Relaxed structures: Im-3m W(110) on Pca21 CoAsS(010)

9 cells of W(110) on 2 of CoAsS(010), with [1-1-1] along [101]; the film is strained by +1.3% and −4.5% in the plane and +1.4% along its normal. The learned potential PET-MAD placed the film on the substrate, for up to three pairs of terminations. DFT then relaxed up to 6 Å on each side of the interface, with the rest of the substrate held and the rest of the film rigid, and the same atoms of each slab alone.

The interface (As32Co32S32W54), relaxed in r2SCAN+rVV10:
150
Lattice="5.5386 5.544 0 -5.5386 5.544 0 0 0 48" pbc="T T F"
S 0.743 3.475 7.13
S -2.026 4.838 7.129
S 3.513 4.838 7.129
S 0.743 9.019 7.13
Co -2.802 2.874 7.808
Co 2.736 2.874 7.808
Co -0.032 5.437 7.808
Co -0.031 10.981 7.808
As -0.669 2.096 8.318
As -3.436 6.215 8.318
As 2.103 6.215 8.318
As -0.669 7.64 8.318
As -3.439 3.445 9.88
As 2.1 3.445 9.88
As -0.67 4.868 9.881
As -0.67 10.412 9.881
Co -0.006 2.726 10.58
Co -2.774 5.588 10.58
Co 2.765 5.588 10.58
Co -0.006 8.27 10.58
S -2.092 2.109 11.172
S -4.862 6.206 11.171
S 0.677 6.206 11.171
S -2.092 7.653 11.172
S 0.666 3.426 12.622
S -2.103 4.89 12.622
S 3.435 4.89 12.622
S 0.666 8.97 12.622
Co -2.766 2.801 13.233
Co 2.772 2.801 13.233
Co 0.003 5.515 13.233
Co 0.003 11.059 13.233
As -0.65 2.108 13.951
As -3.42 6.208 13.951
As 2.119 6.208 13.951
As -0.65 7.652 13.951
As -3.42 3.436 15.396
As 2.119 3.436 15.396
As -0.65 4.88 15.396
As -0.65 10.424 15.396
Co 0.003 2.743 16.114
Co -2.766 5.573 16.114
Co 2.772 5.573 16.114
Co 0.003 8.287 16.114
S -2.103 2.118 16.725
S -4.873 6.198 16.725
S 0.666 6.198 16.725
S -2.103 7.662 16.725
S 0.666 3.426 18.172
S -2.103 4.89 18.172
S 3.435 4.89 18.172
S 0.666 8.97 18.172
Co -2.766 2.801 18.783
Co 2.772 2.801 18.783
Co 0.003 5.515 18.783
Co 0.003 11.059 18.783
As -0.65 2.108 19.501
As -3.42 6.208 19.501
As 2.119 6.208 19.501
As -0.65 7.652 19.501
As -3.42 3.436 20.946
As 2.119 3.436 20.946
As -0.65 4.88 20.946
As -0.65 10.424 20.946
Co 0.003 2.743 21.664
Co -2.766 5.573 21.664
Co 2.772 5.573 21.664
Co 0.003 8.287 21.664
S -2.103 2.118 22.275
S -4.873 6.198 22.275
S 0.666 6.198 22.275
S -2.103 7.662 22.275
S 0.671 3.429 23.706
S -2.095 4.891 23.723
S 3.446 4.888 23.718
S 0.681 8.976 23.731
Co -2.76 2.81 24.346
Co 2.777 2.811 24.318
Co -0.001 5.523 24.329
Co 0.005 11.046 24.35
As -0.645 2.099 25.017
As -3.416 6.202 25.037
As 2.128 6.21 25.028
As -0.642 7.663 25.035
As 2.112 3.487 26.473
As -0.689 4.823 26.492
As -3.456 3.502 26.581
As -0.707 10.367 26.569
Co 0.063 2.765 27.128
Co -2.719 5.568 27.244
Co 2.736 5.554 27.199
Co 0.01 8.306 27.254
S 0.747 6.227 27.716
S -2.023 7.607 27.66
S -1.93 2.028 27.835
S -4.728 6.345 27.77
W -2.716 3.627 29.633
W 1.592 4.226 29.643
W -0.235 2.364 29.678
W -0.864 5.433 29.694
W -3.282 6.605 29.748
W 0.334 10.33 29.673
W 3.435 6.046 29.757
W 0.941 7.347 29.787
W -1.499 8.521 29.766
W 0.055 0.83 31.935
W 1.885 2.684 31.925
W -0.577 3.912 31.9
W -3.034 5.136 31.935
W 1.298 5.741 31.938
W -1.174 6.977 31.939
W 3.131 7.609 31.945
W 3.748 4.521 31.964
W 0.667 8.845 31.964
W -0.256 2.369 34.196
W -2.714 3.598 34.2
W 1.588 4.214 34.194
W -0.869 5.442 34.197
W 3.44 6.064 34.201
W -3.332 6.681 34.199
W 0.979 7.29 34.205
W -1.485 8.526 34.204
W 0.363 10.375 34.206
W 0.055 0.827 36.456
W 1.901 2.675 36.456
W -0.561 3.907 36.456
W 3.747 4.523 36.456
W -3.022 5.139 36.456
W 1.285 5.755 36.456
W -1.176 6.987 36.456
W 3.132 7.603 36.456
W 0.67 8.835 36.456
W -0.253 2.365 38.71
W -2.714 3.597 38.71
W 1.594 4.213 38.71
W -0.868 5.444 38.71
W 3.44 6.061 38.71
W -3.329 6.676 38.71
W 0.978 7.293 38.71
W -1.483 8.524 38.71
W 0.363 10.373 38.71
W 0.054 0.823 40.891
W 1.9 2.671 40.891
W -0.561 3.902 40.891
W 3.746 4.519 40.891
W -3.023 5.135 40.891
W 1.285 5.75 40.891
W -1.177 6.982 40.891
W 3.131 7.598 40.891
W 0.67 8.83 40.891

The strained slab of Im-3m W(110) alone (W54), relaxed in r2SCAN+rVV10:
54
Lattice="5.5386 5.544 0 -5.5386 5.544 0 0 0 25.6" pbc="T T F"
W -0.244 2.364 7.216
W -2.706 3.596 7.216
W 1.602 4.212 7.216
W -0.86 5.444 7.216
W 3.448 6.06 7.216
W -3.321 6.676 7.216
W 0.987 7.292 7.216
W -1.475 8.524 7.216
W 0.371 10.372 7.216
W 0.063 0.825 9.404
W 1.909 2.673 9.404
W -0.552 3.905 9.404
W 3.755 4.521 9.404
W -3.014 5.137 9.404
W 1.294 5.753 9.404
W -1.168 6.985 9.404
W 3.14 7.601 9.404
W 0.678 8.833 9.404
W -0.245 2.365 11.681
W -2.707 3.597 11.681
W 1.601 4.213 11.681
W -0.86 5.445 11.681
W 3.447 6.061 11.681
W -3.322 6.677 11.681
W 0.986 7.293 11.681
W -1.476 8.525 11.681
W 0.37 10.373 11.681
W 0.063 0.826 13.931
W 1.909 2.674 13.931
W -0.553 3.905 13.931
W 3.755 4.521 13.931
W -3.014 5.138 13.931
W 1.294 5.753 13.931
W -1.168 6.986 13.931
W 3.14 7.601 13.931
W 0.678 8.834 13.931
W -0.244 2.364 16.186
W -2.706 3.595 16.186
W 1.602 4.211 16.186
W -0.86 5.443 16.186
W 3.448 6.059 16.186
W -3.321 6.675 16.186
W 0.986 7.291 16.186
W -1.475 8.523 16.186
W 0.371 10.371 16.186
W 0.062 0.821 18.367
W 1.909 2.669 18.367
W -0.553 3.901 18.367
W 3.755 4.517 18.367
W -3.015 5.133 18.367
W 1.293 5.749 18.367
W -1.169 6.981 18.367
W 3.139 7.597 18.367
W 0.678 8.829 18.367
